Relaxed structures: RbSrBi

In RbSrBi, a fraction x of the Rb atoms was replaced by K. Every composition used one cell of 12 atoms with 4 of these sites, and the atoms and the lattice relaxed.

RbSrBi (P4/nmm), relaxed in SG4 (VASP):
{"group": "P4/nmm", "origin": 2, "cell": {"a": 5.678, "c": 8.722}, "sites": [["Bi", "2c", 0.25, 0.25, 0.2073], ["Rb", "2c", 0.25, 0.25, 0.6311], ["Sr", "2a", 0.25, 0.75, 0]]}

RbSrBi (P4/nmm), relaxed in r2SCAN+D4 (our DFT code):
{"group": "P4/nmm", "origin": 2, "cell": {"a": 5.717, "c": 8.739}, "sites": [["Bi", "2c", 0.25, 0.25, 0.7942], ["Rb", "2c", 0.25, 0.25, 0.3706], ["Sr", "2a", 0.25, 0.75, 0]]}

RbSrBi (P4/nmm), relaxed in vdW-DF2 (SIESTA):
{"group": "P4/nmm", "origin": 2, "cell": {"a": 5.79, "c": 8.998}, "sites": [["Bi", "2c", 0.25, 0.25, 0.2095], ["Rb", "2c", 0.25, 0.25, 0.6283], ["Sr", "2a", 0.25, 0.75, 0]]}

KRb3Sr4Bi4 (I4mm), relaxed in PBEsol (our DFT code):
{"group": "I4mm", "cell": {"a": 7.994, "c": 17.252}, "sites": [["Bi", "2a", 0, 0, 0.1442], ["Bi", "2a", 0, 0, 0.6465], ["Bi", "4b", 0, 0.5, 0.354], ["K", "2a", 0, 0, 0.9361], ["Rb", "2a", 0, 0, 0.4353], ["Rb", "4b", 0, 0.5, 0.065], ["Sr", "8c", 0.2499, 0.2499, 0.25]]}

KRb3Sr4Bi4 (I4mm), relaxed in r2SCAN (our DFT code):
{"group": "I4mm", "cell": {"a": 8.102, "c": 17.413}, "sites": [["Bi", "2a", 0, 0, 0.1452], ["Bi", "2a", 0, 0, 0.6477], ["Bi", "4b", 0, 0.5, 0.3528], ["K", "2a", 0, 0, 0.9369], ["Rb", "2a", 0, 0, 0.4358], ["Rb", "4b", 0, 0.5, 0.0645], ["Sr", "8c", 0.25, 0.25, 0.25]]}

KRbSr2Bi2 (P4mm), relaxed in SG4 (VASP):
{"group": "P4mm", "cell": {"a": 5.655, "c": 8.629}, "sites": [["Bi", "1a", 0, 0, 0.2095], ["Bi", "1b", 0.5, 0.5, 0.7881], ["K", "1b", 0.5, 0.5, 0.3717], ["Rb", "1a", 0, 0, 0.6308], ["Sr", "2c", 0, 0.5, 0.9999]]}

KRbSr2Bi2 (P4mm), relaxed in r2SCAN+D4 (our DFT code):
{"group": "P4mm", "cell": {"a": 5.693, "c": 8.635}, "sites": [["Bi", "1a", 0, 0, 0.2078], ["Bi", "1b", 0.5, 0.5, 0.789], ["K", "1b", 0.5, 0.5, 0.3742], ["Rb", "1a", 0, 0, 0.6294], ["Sr", "2c", 0, 0.5, 0.9998]]}

KRbSr2Bi2 (P4mm), relaxed in vdW-DF2 (SIESTA):
{"group": "P4mm", "cell": {"a": 5.766, "c": 8.881}, "sites": [["Bi", "1a", 0, 0, 0.2115], ["Bi", "1b", 0.5, 0.5, 0.7847], ["K", "1b", 0.5, 0.5, 0.3757], ["Rb", "1a", 0, 0, 0.6284], ["Sr", "2c", 0, 0.5, 0.9999]]}

K3RbSr4Bi4 (I4mm), relaxed in PBEsol (our DFT code):
{"group": "I4mm", "cell": {"a": 7.957, "c": 17.074}, "sites": [["Bi", "2a", 0, 0, 0.3545], ["Bi", "2a", 0, 0, 0.8569], ["Bi", "4b", 0, 0.5, 0.1436], ["K", "2a", 0, 0, 0.0637], ["K", "4b", 0, 0.5, 0.4366], ["Rb", "2a", 0, 0, 0.5647], ["Sr", "8c", 0.2499, 0.2499, 0.7499]]}

K3RbSr4Bi4 (I4mm), relaxed in r2SCAN (our DFT code):
{"group": "I4mm", "cell": {"a": 8.065, "c": 17.208}, "sites": [["Bi", "2a", 0, 0, 0.3533], ["Bi", "2a", 0, 0, 0.8559], ["Bi", "4b", 0, 0.5, 0.1446], ["K", "2a", 0, 0, 0.063], ["K", "4b", 0, 0.5, 0.4374], ["Rb", "2a", 0, 0, 0.5642], ["Sr", "8c", 0.2499, 0.2499, 0.7499]]}

KSrBi (P4/nmm), relaxed in SG4 (VASP):
{"group": "P4/nmm", "origin": 2, "cell": {"a": 5.626, "c": 8.543}, "sites": [["Bi", "2c", 0.25, 0.25, 0.2145], ["K", "2c", 0.25, 0.25, 0.628], ["Sr", "2a", 0.25, 0.75, 0]]}

KSrBi (P4/nmm), relaxed in r2SCAN+D4 (our DFT code):
{"group": "P4/nmm", "origin": 2, "cell": {"a": 5.661, "c": 8.538}, "sites": [["Bi", "2c", 0.25, 0.25, 0.7866], ["K", "2c", 0.25, 0.25, 0.3741], ["Sr", "2a", 0.25, 0.75, 0]]}

KSrBi (P4/nmm), relaxed in vdW-DF2 (SIESTA):
{"group": "P4/nmm", "origin": 2, "cell": {"a": 5.735, "c": 8.767}, "sites": [["Bi", "2c", 0.25, 0.25, 0.2176], ["K", "2c", 0.25, 0.25, 0.6247], ["Sr", "2a", 0.25, 0.75, 0]]}
